Relaxed structures from a DFT study of gaseous Sc(NCO)3; name: tris(isocyanato)scandium

They can include metastable forms and fragments. An ion may have rearranged or come apart. Learned potentials proposed many of the starting structures.

The neutral form of Sc(NCO)3 (3 C, 3 N, 3 O and 1 Sc atoms, singlet), relaxed in ωB97X-D3(BJ):
10
pbc="F F F"
Sc -0.001 -0.005 -0.005
O 4.101 -0.274 -1.435
C 3.001 -0.207 -1.052
N 1.865 -0.137 -0.656
O -1.982 3.867 0.138
C -1.453 2.828 0.096
N -0.907 1.756 0.052
O -2.114 -3.576 1.31
C -1.547 -2.619 0.958
N -0.962 -1.631 0.594

The cation of Sc(NCO)3 (3 C, 3 N, 3 O and 1 Sc atoms, charge +1, doublet), relaxed in ωB97X-D3(BJ):
10
pbc="F F F"
Sc 0.089 -0.201 -1.322
O 4.329 -0.181 -0.883
C 3.195 -0.201 -1.078
N 1.993 -0.222 -1.291
O -2.127 2.396 1.368
C -1.567 1.82 0.544
N -0.98 1.204 -0.337
O -2.253 -1.842 1.959
C -1.654 -1.545 1.022
N -1.025 -1.227 0.02

The anion of Sc(NCO)3 (3 C, 3 N, 3 O and 1 Sc atoms, charge -1, doublet), relaxed in ωB97X-D3(BJ):
10
pbc="F F F"
Sc 0.008 -0.002 0.005
O 4.139 -0.334 -1.703
C 3.043 -0.252 -1.249
N 1.946 -0.169 -0.795
O -1.907 4.021 0.482
C -1.393 2.956 0.358
N -0.879 1.89 0.233
O -2.26 -3.677 1.203
C -1.653 -2.704 0.89
N -1.045 -1.73 0.576

The neutral form of Sc(NCO)2 (2 C, 2 N, 2 O and 1 Sc atoms, doublet), relaxed in ωB97X-D3(BJ):
7
pbc="F F F"
Sc 0.227 0.631 -0.921
O -3.57 -1.538 -0.993
C -2.57 -0.93 -1.025
N -1.545 -0.302 -1.068
O 3.265 0.691 2.224
C 2.491 0.711 1.345
N 1.702 0.737 0.438

The cation of Sc(NCO)2 (2 C, 2 N, 2 O and 1 Sc atoms, charge +1, singlet), relaxed in ωB97X-D3(BJ):
7
pbc="F F F"
Sc 0.145 1.083 -1.052
O -3.085 -1.611 -0.565
C -2.265 -0.836 -0.779
N -1.398 -0.004 -1.019
O 2.883 0.105 2.027
C 2.213 0.445 1.159
N 1.507 0.818 0.23

The anion of Sc(NCO)2 (2 C, 2 N, 2 O and 1 Sc atoms, charge -1, singlet), relaxed in ωB97X-D3(BJ):
7
pbc="F F F"
Sc 0.003 0.028 -0.016
O -3.984 -0.628 -1.919
C -2.921 -0.462 -1.413
N -1.855 -0.297 -0.906
O 3.977 0.606 1.941
C 2.919 0.453 1.418
N 1.861 0.301 0.894
